Relaxed structures: R-3m PtCoO2(0001) on C2/c SrSiO3(10-1)

14 cells of PtCoO2(0001) on 1 of SrSiO3(10-1), with [41-50] along [010]; the film is strained by +1.5% and −4.4% in the plane and +0.8% along its normal. The learned potential PET-MAD placed the film on the substrate, for up to three pairs of terminations. DFT then relaxed up to 6 Å on each side of the interface, with the rest of the substrate held and the rest of the film rigid, and the same atoms of each slab alone.

The interface (28 Co, 128 O, 28 Pt, 24 Si and 24 Sr atoms), relaxed in r2SCAN+rVV10:
232
Lattice="7.1194 0 0 0 13.0894 0 0 0 44.8" pbc="T T F"
O 2.652 4.014 7.106
O 0.899 10.55 7.105
Sr 1.597 2.084 8.096
Sr 1.968 8.631 8.095
Si 3.199 4.836 8.321
Si 0.361 11.38 8.32
O 4.858 4.779 8.545
O 5.822 11.328 8.549
O 0.72 12.918 8.649
O 2.848 6.376 8.655
O 6.605 2.725 8.788
O 4.081 9.27 8.781
Si 5.866 3.917 9.529
Si 4.815 10.461 9.529
Sr 5.453 0.608 9.668
O 2.6 3.989 9.68
Sr 5.224 7.15 9.667
O 0.963 10.532 9.678
O 2.925 1.468 10.278
O 0.639 8.012 10.276
O 6.627 5.027 10.398
O 4.05 11.567 10.398
O 4.903 3.101 10.638
O 5.778 9.644 10.635
Si 3.258 2.953 10.792
Si 0.304 9.496 10.79
Sr 1.66 5.887 11.098
Sr 1.899 12.432 11.097
O 6.477 0.153 11.756
O 4.201 6.697 11.757
O 2.894 3.55 12.22
O 0.666 10.095 12.218
Sr 5.401 4.478 12.807
Sr 5.278 11.023 12.807
Si 6.816 0.875 13.132
Si 3.863 7.42 13.132
O 1.352 0.754 13.317
O 2.208 7.298 13.317
O 6.443 2.378 13.511
O 0.46 5.364 13.473
O 4.236 8.922 13.511
O 3.1 11.909 13.473
Sr 1.78 3.199 14.351
Si 1.192 6.471 14.351
O 4.501 6.471 14.351
Sr 1.78 9.743 14.351
Si 2.368 13.016 14.351
O 6.178 13.016 14.351
O 3.1 1.034 15.23
O 4.236 4.02 15.191
O 0.46 7.578 15.23
O 6.443 10.565 15.191
O 2.208 5.644 15.385
O 1.352 12.189 15.385
Si 3.863 5.522 15.57
Si 6.816 12.067 15.57
Sr 5.278 1.92 15.896
Sr 5.401 8.464 15.896
O 0.657 2.791 16.51
O 2.903 9.335 16.51
O 4.216 6.254 16.943
O 6.463 12.799 16.943
Sr 1.841 0.581 17.558
Sr 1.718 7.125 17.558
Si 0.303 3.523 17.883
Si 3.256 10.068 17.883
O 5.767 3.401 18.068
O 4.912 9.946 18.068
O 4.02 1.466 18.224
O 6.659 8.011 18.224
O 0.676 5.025 18.262
O 2.884 11.57 18.262
O 0.942 2.574 19.102
Si 4.751 2.574 19.102
Sr 5.34 5.846 19.102
O 2.618 9.118 19.102
Si 5.928 9.118 19.102
Sr 5.34 12.391 19.102
O 0.676 0.122 19.943
O 2.884 6.667 19.943
O 4.02 3.681 19.981
O 6.659 10.226 19.981
O 5.767 1.747 20.137
O 4.912 8.291 20.137
Si 0.303 1.625 20.321
Si 3.256 8.169 20.321
Sr 1.852 4.536 20.624
Sr 1.754 11.124 20.636
O 6.575 5.514 21.098
O 3.916 12.183 21.208
O 0.693 2.309 21.703
O 2.891 8.925 21.682
Sr 5.256 3.212 22.244
Sr 5.565 9.75 22.328
Si 6.939 6.179 22.495
O 1.447 6.006 22.709
Si 3.708 12.739 22.689
O 3.077 3.982 22.995
O 6.609 7.676 22.95
O 4.141 1.139 23.079
O 2.132 12.568 23.255
O 6.248 5.171 23.606
O 4.539 11.701 23.665
Si 2.428 5.199 23.805
O 0.56 10.584 23.75
Sr 1.866 1.995 23.993
Sr 1.954 8.407 23.962
O 6.612 2.701 24.379
O 3.303 6.351 24.416
O 4.322 9.275 24.447
Si 1.365 11.728 24.523
Si 6.851 4.213 24.829
O 1.354 4.499 24.875
Si 4.207 10.756 25.008
Sr 5.535 0.674 25.184
Sr 5.344 7.16 25.174
O 2.627 11.077 25.458
O 0.69 12.854 25.474
O 5.997 4.841 26.007
O 5.279 11.435 25.966
Pt 2.067 8.124 27.233
Pt 3.212 0.813 27.612
Pt 0.595 12.889 27.716
Pt 1.122 2.53 27.794
Pt 0.099 9.886 27.849
Pt 2.562 11.001 27.777
Pt 5.681 1.845 27.852
Pt 3.613 3.477 27.854
Pt 6.146 4.573 27.941
Pt 1.634 5.415 27.882
Pt 4.027 6.436 27.904
Pt 6.816 7.28 27.883
Pt 4.496 9.049 27.863
Pt 5.16 11.751 27.905
O 2.575 10.982 29.797
O 0.559 12.872 29.77
O 3.114 0.696 29.901
O 5.647 1.625 29.939
O 1.063 2.574 29.903
O 3.608 3.516 29.909
O 6.156 4.444 29.922
O 1.58 5.361 29.91
O 2.085 8.168 29.932
O 4.632 9.117 29.932
O 0.041 10.042 29.887
O 5.123 11.928 29.881
O 4.131 6.306 29.958
O 6.633 7.234 29.956
Co 6.686 11.598 30.84
Co 2.108 12.536 30.826
Co 4.641 0.372 30.883
Co 0.079 1.299 30.86
Co 2.615 2.224 30.872
Co 5.162 3.172 30.893
Co 0.586 4.102 30.888
Co 3.128 5.037 30.895
Co 5.67 5.982 30.919
Co 1.098 6.93 30.894
Co 3.615 7.86 30.898
Co 6.169 8.788 30.895
Co 1.599 9.706 30.854
Co 4.132 10.666 30.86
O 1.111 11.271 31.836
O 6.214 0.034 31.856
O 1.63 0.961 31.854
O 4.163 1.91 31.872
O 6.716 2.833 31.874
O 2.132 3.775 31.872
O 4.672 4.71 31.883
O 0.106 5.646 31.882
O 2.64 6.589 31.881
O 5.183 7.532 31.886
O 0.613 8.469 31.875
O 3.14 9.411 31.863
O 5.686 10.358 31.86
O 3.632 12.197 31.855
Pt 6.196 0.043 33.874
Pt 1.619 0.978 33.874
Pt 4.162 1.913 33.874
Pt 6.705 2.848 33.874
Pt 2.128 3.783 33.874
Pt 4.67 4.717 33.874
Pt 0.094 5.652 33.874
Pt 2.636 6.587 33.874
Pt 5.179 7.522 33.874
Pt 0.602 8.457 33.874
Pt 3.145 9.392 33.874
Pt 5.688 10.327 33.874
Pt 1.111 11.262 33.874
Pt 3.653 12.197 33.874
O 6.197 0.04 35.844
O 1.62 0.975 35.844
O 4.163 1.91 35.844
O 6.705 2.845 35.844
O 2.129 3.78 35.844
O 4.671 4.715 35.844
O 0.095 5.65 35.844
O 2.637 6.585 35.844
O 5.18 7.52 35.844
O 0.603 8.455 35.844
O 3.146 9.39 35.844
O 5.688 10.325 35.844
O 1.112 11.26 35.844
O 3.654 12.195 35.844
Co 3.173 0.645 36.866
Co 5.715 1.58 36.866
Co 1.139 2.515 36.866
Co 3.681 3.449 36.866
Co 6.224 4.385 36.866
Co 1.647 5.319 36.866
Co 4.19 6.254 36.866
Co 6.733 7.189 36.866
Co 2.156 8.124 36.866
Co 4.698 9.059 36.866
Co 0.122 9.994 36.866
Co 2.664 10.929 36.866
Co 5.207 11.864 36.866
Co 0.63 12.799 36.866
O 4.715 0.323 37.758
O 0.139 1.258 37.758
O 2.681 2.193 37.758
O 5.224 3.128 37.758
O 0.647 4.063 37.758
O 3.19 4.998 37.758
O 5.732 5.933 37.758
O 1.156 6.868 37.758
O 3.698 7.802 37.758
O 6.241 8.738 37.758
O 1.664 9.672 37.758
O 4.207 10.607 37.758
O 6.75 11.542 37.758
O 2.173 12.477 37.758

The slab of C2/c SrSiO3(10-1) alone (72 O, 24 Si and 24 Sr atoms), relaxed in r2SCAN+rVV10:
120
Lattice="7.1194 0 0 0 13.0894 0 0 0 33.6" pbc="T T F"
O 2.652 4.014 7.178
O 0.899 10.55 7.177
Sr 1.597 2.084 8.168
Sr 1.968 8.631 8.168
Si 3.199 4.836 8.394
Si 0.361 11.38 8.393
O 4.858 4.779 8.617
O 5.822 11.328 8.621
O 2.848 6.376 8.727
O 0.72 12.918 8.722
O 6.605 2.725 8.86
O 4.081 9.27 8.854
Si 5.866 3.917 9.602
Si 4.815 10.461 9.601
Sr 5.453 0.608 9.741
Sr 5.224 7.15 9.739
O 0.963 10.532 9.75
O 2.6 3.989 9.752
O 0.639 8.012 10.348
O 2.925 1.468 10.351
O 6.627 5.027 10.47
O 4.05 11.567 10.471
O 4.903 3.101 10.71
O 5.778 9.644 10.707
Si 3.258 2.953 10.864
Si 0.304 9.496 10.862
Sr 1.66 5.887 11.17
Sr 1.899 12.432 11.17
O 6.477 0.153 11.829
O 4.201 6.697 11.829
O 2.894 3.55 12.293
O 0.666 10.095 12.291
Sr 5.401 4.478 12.879
Sr 5.278 11.023 12.879
Si 6.816 0.875 13.205
Si 3.863 7.42 13.205
O 1.352 0.754 13.389
O 2.208 7.298 13.389
O 0.46 5.364 13.545
O 3.1 11.909 13.545
O 6.443 2.378 13.583
O 4.236 8.922 13.583
Sr 1.78 3.199 14.424
Si 1.192 6.471 14.424
O 4.501 6.471 14.424
Sr 1.78 9.743 14.424
Si 2.368 13.016 14.424
O 6.178 13.016 14.424
O 3.1 1.034 15.302
O 4.236 4.02 15.264
O 0.46 7.578 15.302
O 6.443 10.565 15.264
O 2.208 5.644 15.458
O 1.352 12.189 15.458
Si 3.863 5.522 15.643
Si 6.816 12.067 15.643
Sr 5.278 1.92 15.968
Sr 5.401 8.464 15.968
O 0.657 2.791 16.582
O 2.903 9.335 16.582
O 4.216 6.254 17.016
O 6.463 12.799 17.016
Sr 1.841 0.581 17.63
Sr 1.718 7.125 17.63
Si 0.303 3.523 17.956
Si 3.256 10.068 17.956
O 5.767 3.401 18.14
O 4.912 9.946 18.14
O 4.02 1.466 18.296
O 0.676 5.025 18.334
O 6.659 8.011 18.296
O 2.884 11.57 18.334
O 0.942 2.574 19.175
Si 4.751 2.574 19.175
Sr 5.34 5.846 19.175
O 2.618 9.118 19.175
Si 5.928 9.118 19.175
Sr 5.34 12.391 19.175
O 0.676 0.122 20.015
O 2.884 6.667 20.015
O 4.02 3.681 20.053
O 6.659 10.226 20.053
O 5.767 1.747 20.209
O 4.912 8.291 20.209
Si 0.303 1.625 20.394
Si 3.256 8.169 20.394
Sr 1.838 4.578 20.729
Sr 1.722 11.123 20.729
O 6.453 5.504 21.302
O 4.226 12.047 21.302
O 0.645 2.349 21.773
O 2.915 8.893 21.773
Sr 5.222 3.162 22.424
Sr 5.458 9.706 22.425
Si 6.814 6.101 22.734
Si 3.866 12.646 22.734
O 1.341 5.955 22.891
O 2.22 12.501 22.891
O 3.069 4.026 23.12
O 0.491 10.572 23.12
O 4.202 1.042 23.25
O 6.479 7.587 23.252
O 6.158 5.062 23.843
O 4.522 11.607 23.843
Sr 1.663 1.899 23.868
Sr 1.897 8.444 23.868
Si 2.312 5.138 23.992
Si 1.249 11.683 23.992
O 3.057 6.331 24.732
O 0.504 12.875 24.734
O 6.41 2.676 24.859
O 4.271 9.22 24.86
O 1.299 4.279 24.973
O 2.262 10.823 24.972
Si 6.759 4.215 25.198
Si 3.921 10.76 25.198
Sr 5.514 0.439 25.442
Sr 5.166 6.984 25.442
O 6.221 5.04 26.418
O 4.459 11.585 26.418

The strained slab of R-3m PtCoO2(0001) alone (28 Co, 56 O and 28 Pt atoms), relaxed in r2SCAN+rVV10:
112
Lattice="7.1194 0 0 0 13.0894 0 0 0 23.04" pbc="T T F"
Pt 2.939 0.527 6.582
Pt 5.482 1.462 6.582
Pt 0.905 2.397 6.582
Pt 3.448 3.332 6.582
Pt 5.99 4.267 6.582
Pt 1.414 5.202 6.582
Pt 3.956 6.137 6.582
Pt 6.499 7.072 6.582
Pt 1.922 8.007 6.582
Pt 4.465 8.941 6.582
Pt 7.007 9.876 6.582
Pt 2.431 10.811 6.582
Pt 4.973 11.746 6.582
Pt 0.397 12.681 6.582
O 2.915 0.529 8.632
O 5.458 1.464 8.632
O 0.881 2.399 8.632
O 3.424 3.334 8.632
O 5.966 4.269 8.632
O 1.39 5.204 8.632
O 3.932 6.139 8.632
O 6.475 7.074 8.632
O 1.898 8.009 8.632
O 4.441 8.944 8.632
O 6.983 9.879 8.632
O 2.407 10.814 8.632
O 4.949 11.748 8.632
O 0.373 12.684 8.632
Co 4.466 0.202 9.615
Co 7.008 1.136 9.615
Co 2.432 2.071 9.615
Co 4.974 3.006 9.615
Co 0.398 3.941 9.615
Co 2.94 4.876 9.615
Co 5.483 5.811 9.615
Co 0.906 6.746 9.615
Co 3.449 7.681 9.615
Co 5.991 8.616 9.615
Co 1.415 9.551 9.615
Co 3.957 10.486 9.615
Co 6.5 11.421 9.615
Co 1.923 12.356 9.615
O 1.439 0.809 10.607
O 3.982 1.744 10.607
O 6.525 2.679 10.607
O 1.948 3.614 10.607
O 4.491 4.549 10.607
O 7.033 5.484 10.607
O 2.457 6.419 10.607
O 4.999 7.354 10.607
O 0.422 8.289 10.607
O 2.965 9.224 10.607
O 5.508 10.159 10.607
O 0.931 11.094 10.607
O 3.474 12.029 10.607
O 6.016 12.964 10.607
Pt 1.437 0.81 12.614
Pt 3.98 1.745 12.614
Pt 6.522 2.68 12.614
Pt 1.946 3.615 12.614
Pt 4.488 4.55 12.614
Pt 7.031 5.485 12.614
Pt 2.454 6.42 12.614
Pt 4.997 7.355 12.614
Pt 0.42 8.29 12.614
Pt 2.963 9.225 12.614
Pt 5.505 10.159 12.614
Pt 0.929 11.094 12.614
Pt 3.471 12.029 12.614
Pt 6.014 12.964 12.614
O 1.438 0.807 14.584
O 3.981 1.742 14.584
O 6.523 2.677 14.584
O 1.947 3.612 14.584
O 4.489 4.547 14.584
O 7.032 5.482 14.584
O 2.455 6.417 14.584
O 4.998 7.352 14.584
O 0.421 8.287 14.584
O 2.964 9.222 14.584
O 5.506 10.157 14.584
O 0.929 11.092 14.584
O 3.472 12.027 14.584
O 6.015 12.962 14.584
Co 2.991 0.477 15.605
Co 5.533 1.412 15.605
Co 0.957 2.347 15.605
Co 3.499 3.282 15.605
Co 6.042 4.217 15.605
Co 1.465 5.152 15.605
Co 4.008 6.087 15.605
Co 6.55 7.022 15.605
Co 1.974 7.957 15.605
Co 4.516 8.892 15.605
Co 7.059 9.826 15.605
Co 2.482 10.761 15.605
Co 5.025 11.697 15.605
Co 0.448 12.631 15.605
O 4.533 0.155 16.497
O 7.076 1.09 16.497
O 2.499 2.025 16.497
O 5.042 2.96 16.497
O 0.465 3.895 16.497
O 3.008 4.83 16.497
O 5.55 5.765 16.497
O 0.974 6.7 16.497
O 3.516 7.635 16.497
O 6.059 8.57 16.497
O 1.482 9.505 16.497
O 4.025 10.44 16.497
O 6.567 11.375 16.497
O 1.991 12.31 16.497

The interface (28 Co, 128 O, 28 Pt, 24 Si and 24 Sr atoms), relaxed in r2SCAN+rVV10:
232
Lattice="7.1194 0 0 0 13.0894 0 0 0 44.8" pbc="T T F"
O 2.652 4.014 6.899
O 0.899 10.55 6.897
Sr 1.597 2.084 7.888
Sr 1.968 8.631 7.888
Si 3.199 4.836 8.114
Si 0.361 11.38 8.113
O 4.858 4.779 8.337
O 5.822 11.328 8.341
O 2.848 6.376 8.447
O 0.72 12.918 8.442
O 6.605 2.725 8.581
O 4.081 9.27 8.574
Si 5.866 3.917 9.322
Si 4.815 10.461 9.321
Sr 5.453 0.608 9.461
O 2.6 3.989 9.473
Sr 5.224 7.15 9.459
O 0.963 10.532 9.47
O 2.925 1.468 10.071
O 0.639 8.012 10.068
O 6.627 5.027 10.19
O 4.05 11.567 10.191
O 4.903 3.101 10.43
O 5.778 9.644 10.428
Si 3.258 2.953 10.584
Si 0.304 9.496 10.582
Sr 1.66 5.887 10.89
Sr 1.899 12.432 10.89
O 6.477 0.153 11.549
O 4.201 6.697 11.549
O 2.894 3.55 12.013
O 0.666 10.095 12.011
Sr 5.401 4.478 12.599
Sr 5.278 11.023 12.599
Si 6.816 0.875 12.925
Si 3.863 7.42 12.925
O 1.352 0.754 13.11
O 2.208 7.298 13.11
O 6.443 2.378 13.303
O 0.46 5.364 13.265
O 4.236 8.922 13.303
O 3.1 11.909 13.265
Sr 1.78 3.199 14.144
Si 1.192 6.471 14.144
O 4.501 6.471 14.144
Sr 1.78 9.743 14.144
Si 2.368 13.016 14.144
O 6.178 13.016 14.144
O 3.1 1.034 15.022
O 4.236 4.02 14.984
O 0.46 7.578 15.022
O 6.443 10.565 14.984
O 2.208 5.644 15.178
O 1.352 12.189 15.178
Si 3.863 5.522 15.363
Si 6.816 12.067 15.363
Sr 5.278 1.92 15.688
Sr 5.401 8.464 15.688
O 0.657 2.791 16.303
O 2.903 9.335 16.303
O 4.216 6.254 16.736
O 6.463 12.799 16.736
Sr 1.841 0.581 17.351
Sr 1.718 7.125 17.351
Si 0.303 3.523 17.676
Si 3.256 10.068 17.676
O 5.767 3.401 17.861
O 4.912 9.946 17.861
O 4.02 1.466 18.016
O 6.659 8.011 18.016
O 0.676 5.025 18.055
O 2.884 11.57 18.055
O 0.942 2.574 18.895
Si 4.751 2.574 18.895
Sr 5.34 5.846 18.895
O 2.618 9.118 18.895
Si 5.928 9.118 18.895
Sr 5.34 12.391 18.895
O 0.676 0.122 19.735
O 2.884 6.667 19.735
O 4.02 3.681 19.773
O 6.659 10.226 19.773
O 5.767 1.747 19.929
O 4.912 8.291 19.929
Si 0.303 1.625 20.114
Si 3.256 8.169 20.114
Sr 1.714 11.119 20.433
Sr 1.855 4.561 20.477
O 4.226 12.069 21.018
O 6.354 5.451 21.203
O 0.659 2.345 21.495
O 2.904 8.884 21.492
Sr 5.42 9.682 22.12
Sr 5.268 3.137 22.162
Si 3.855 12.674 22.444
Si 6.805 6.103 22.587
O 0.42 10.607 22.647
O 2.2 12.521 22.582
O 1.339 5.93 22.67
O 3.123 4.036 22.756
O 4.186 1.059 22.974
O 6.497 7.603 23.058
O 4.458 11.582 23.535
Sr 1.739 1.803 23.601
Sr 1.86 8.384 23.592
Si 1.124 11.692 23.582
Si 2.445 5.149 23.679
O 6.24 5.12 23.83
O 0.366 12.863 24.321
O 3.228 6.34 24.36
O 4.158 9.223 24.501
O 2.086 10.752 24.548
O 6.558 2.628 24.56
O 1.493 4.254 24.718
Si 3.712 10.729 24.756
Si 7.005 4.102 24.88
Sr 5.165 7.254 25.395
Sr 5.582 0.511 25.505
O 4.103 11.684 25.965
O 6.51 4.936 26.241
O 6.399 1.764 27.648
O 1.837 2.705 27.637
O 6.856 4.614 27.627
O 0.283 7.4 27.639
O 2.862 8.322 27.637
O 5.394 9.248 27.648
O 3.895 0.85 27.656
O 4.355 3.642 27.658
O 2.348 5.524 27.654
O 4.867 6.476 27.691
O 0.818 10.2 27.651
O 5.932 12.098 27.688
O 1.34 12.997 27.661
O 3.398 11.146 27.767
Co 0.845 1.454 28.598
Co 3.369 2.394 28.593
Co 5.885 3.304 28.603
Co 1.373 4.255 28.565
Co 3.872 5.193 28.604
Co 6.414 6.17 28.642
Co 1.848 7.067 28.585
Co 4.383 8.018 28.63
Co 6.946 8.945 28.601
Co 2.356 9.852 28.564
Co 4.94 10.812 28.612
Co 0.351 11.744 28.609
Co 2.882 12.694 28.6
Co 5.423 0.525 28.653
O 6.983 0.197 29.627
O 2.393 1.116 29.613
O 4.926 2.081 29.624
O 0.348 3.008 29.592
O 2.868 3.932 29.603
O 5.431 4.862 29.616
O 0.859 5.799 29.598
O 3.392 6.741 29.617
O 5.951 7.68 29.626
O 1.385 8.626 29.61
O 3.925 9.554 29.614
O 6.466 10.479 29.622
O 1.895 11.41 29.612
O 4.44 12.351 29.633
Pt 6.965 0.201 31.602
Pt 2.385 1.126 31.597
Pt 4.925 2.081 31.602
Pt 0.347 3.004 31.585
Pt 2.874 3.939 31.592
Pt 5.426 4.868 31.596
Pt 0.854 5.807 31.588
Pt 3.392 6.743 31.596
Pt 5.945 7.673 31.603
Pt 1.37 8.622 31.595
Pt 3.911 9.55 31.597
Pt 6.451 10.483 31.602
Pt 1.878 11.416 31.596
Pt 4.422 12.353 31.605
O 6.953 0.201 33.605
O 2.376 1.136 33.605
O 4.919 2.071 33.605
O 0.342 3.006 33.605
O 2.885 3.941 33.605
O 5.427 4.876 33.605
O 0.851 5.811 33.605
O 3.393 6.746 33.605
O 5.936 7.681 33.605
O 1.359 8.616 33.605
O 3.902 9.551 33.605
O 6.444 10.486 33.605
O 1.868 11.421 33.605
O 4.41 12.356 33.605
Co 3.927 0.809 34.59
Co 6.47 1.744 34.59
Co 1.893 2.679 34.59
Co 4.436 3.614 34.59
Co 6.979 4.549 34.59
Co 2.402 5.484 34.59
Co 4.944 6.419 34.59
Co 0.368 7.354 34.59
Co 2.91 8.289 34.59
Co 5.453 9.224 34.59
Co 0.876 10.159 34.59
Co 3.419 11.094 34.59
Co 5.961 12.028 34.59
Co 1.385 12.963 34.59
O 5.476 0.482 35.544
O 0.9 1.417 35.544
O 3.442 2.352 35.544
O 5.985 3.287 35.544
O 1.408 4.222 35.544
O 3.951 5.157 35.544
O 6.494 6.092 35.544
O 1.917 7.027 35.544
O 4.459 7.962 35.544
O 7.002 8.897 35.544
O 2.425 9.832 35.544
O 4.968 10.767 35.544
O 0.391 11.702 35.544
O 2.934 12.637 35.544
Pt 5.47 0.464 37.677
Pt 0.893 1.399 37.677
Pt 3.436 2.334 37.677
Pt 5.979 3.269 37.677
Pt 1.402 4.204 37.677
Pt 3.945 5.139 37.677
Pt 6.487 6.074 37.677
Pt 1.91 7.009 37.677
Pt 4.453 7.944 37.677
Pt 6.996 8.879 37.677
Pt 2.419 9.814 37.677
Pt 4.962 10.749 37.677
Pt 0.385 11.684 37.677
Pt 2.928 12.619 37.677

The strained slab of R-3m PtCoO2(0001) alone (28 Co, 56 O and 28 Pt atoms), relaxed in r2SCAN+rVV10:
112
Lattice="7.1194 0 0 0 13.0894 0 0 0 23.04" pbc="T T F"
O 3.847 0.713 6.511
O 6.389 1.648 6.511
O 1.812 2.583 6.511
O 4.355 3.518 6.511
O 6.898 4.453 6.511
O 2.321 5.388 6.511
O 4.864 6.323 6.511
O 0.287 7.258 6.511
O 2.829 8.193 6.511
O 5.372 9.127 6.511
O 0.795 10.063 6.511
O 3.338 10.998 6.511
O 5.881 11.933 6.511
O 1.304 12.867 6.511
Co 5.391 0.39 7.414
Co 0.814 1.325 7.414
Co 3.357 2.26 7.414
Co 5.899 3.195 7.414
Co 1.322 4.13 7.414
Co 3.865 5.065 7.414
Co 6.408 6 7.414
Co 1.831 6.935 7.414
Co 4.374 7.87 7.414
Co 6.916 8.805 7.414
Co 2.34 9.74 7.414
Co 4.882 10.675 7.414
Co 0.305 11.61 7.414
Co 2.848 12.544 7.414
O 6.944 0.06 8.44
O 2.367 0.995 8.44
O 4.91 1.93 8.44
O 0.333 2.865 8.44
O 2.876 3.8 8.44
O 5.418 4.735 8.44
O 0.842 5.67 8.44
O 3.384 6.605 8.44
O 5.927 7.54 8.44
O 1.35 8.475 8.44
O 3.893 9.41 8.44
O 6.435 10.345 8.44
O 1.858 11.28 8.441
O 4.401 12.215 8.44
Pt 6.938 0.064 10.421
Pt 2.361 0.999 10.421
Pt 4.904 1.934 10.421
Pt 0.327 2.869 10.421
Pt 2.87 3.804 10.421
Pt 5.412 4.739 10.421
Pt 0.836 5.674 10.421
Pt 3.378 6.609 10.421
Pt 5.921 7.544 10.421
Pt 1.344 8.479 10.421
Pt 3.887 9.414 10.421
Pt 6.429 10.349 10.421
Pt 1.853 11.284 10.421
Pt 4.396 12.219 10.421
O 6.935 0.067 12.427
O 2.358 1.002 12.427
O 4.901 1.936 12.427
O 0.324 2.871 12.427
O 2.867 3.806 12.427
O 5.409 4.741 12.427
O 0.833 5.676 12.427
O 3.375 6.611 12.427
O 5.918 7.546 12.427
O 1.341 8.481 12.427
O 3.884 9.416 12.427
O 6.426 10.351 12.427
O 1.849 11.286 12.427
O 4.392 12.221 12.427
Co 3.909 0.674 13.412
Co 6.452 1.609 13.412
Co 1.875 2.544 13.412
Co 4.418 3.479 13.412
Co 6.96 4.414 13.412
Co 2.384 5.349 13.412
Co 4.926 6.284 13.412
Co 0.35 7.219 13.412
Co 2.892 8.154 13.412
Co 5.435 9.089 13.412
Co 0.858 10.024 13.412
Co 3.401 10.959 13.412
Co 5.943 11.894 13.412
Co 1.367 12.829 13.412
O 5.458 0.348 14.366
O 0.882 1.282 14.366
O 3.424 2.217 14.366
O 5.967 3.152 14.366
O 1.39 4.087 14.366
O 3.933 5.022 14.366
O 6.475 5.957 14.366
O 1.899 6.892 14.366
O 4.441 7.827 14.366
O 6.984 8.762 14.366
O 2.407 9.697 14.366
O 4.95 10.632 14.366
O 0.373 11.567 14.366
O 2.916 12.502 14.366
Pt 5.452 0.33 16.499
Pt 0.875 1.264 16.499
Pt 3.418 2.199 16.499
Pt 5.961 3.134 16.499
Pt 1.384 4.069 16.499
Pt 3.927 5.004 16.499
Pt 6.469 5.939 16.499
Pt 1.892 6.874 16.499
Pt 4.435 7.809 16.499
Pt 6.978 8.744 16.499
Pt 2.401 9.679 16.499
Pt 4.944 10.614 16.499
Pt 0.367 11.549 16.499
Pt 2.909 12.484 16.499
